Relaxed structures from a DFT study of the gas-phase protolysis Pt(MeCp)(CH3)3 + CH3OH → Pt(CH3O)(MeCp)(CH3)2 + CH4

They can include metastable forms and fragments. Learned potentials proposed many of the starting structures.

A free molecule (9 C, 16 H, 1 O and 1 Pt atoms, singlet), relaxed in ωB97X-D3(BJ):
27
pbc="F F F"
Pt -0.237 -0.145 -0.529
C -1.239 -1.681 -1.443
H -0.59 -2.565 -1.4
H -1.489 -1.437 -2.485
H -2.164 -1.879 -0.881
C 0.943 -0.202 -2.197
H 0.359 0.025 -3.1
H 1.378 -1.207 -2.284
H 1.75 0.539 -2.089
C -0.08 0.519 2.805
H 0.181 -0.548 2.716
H 0.82 1.068 3.113
H -0.84 0.623 3.594
C -0.599 1.028 1.493
C -1.85 0.694 0.91
H -2.621 0.077 1.369
C -1.908 1.296 -0.398
H -2.749 1.257 -1.09
C -0.696 2.033 -0.592
H -0.445 2.622 -1.473
C 0.12 1.86 0.57
H 1.101 2.3 0.743
C 2.203 -1.233 0.532
H 2.26 -0.4 1.265
H 2.716 -2.104 0.982
H 2.789 -0.929 -0.358
O 0.889 -1.61 0.226
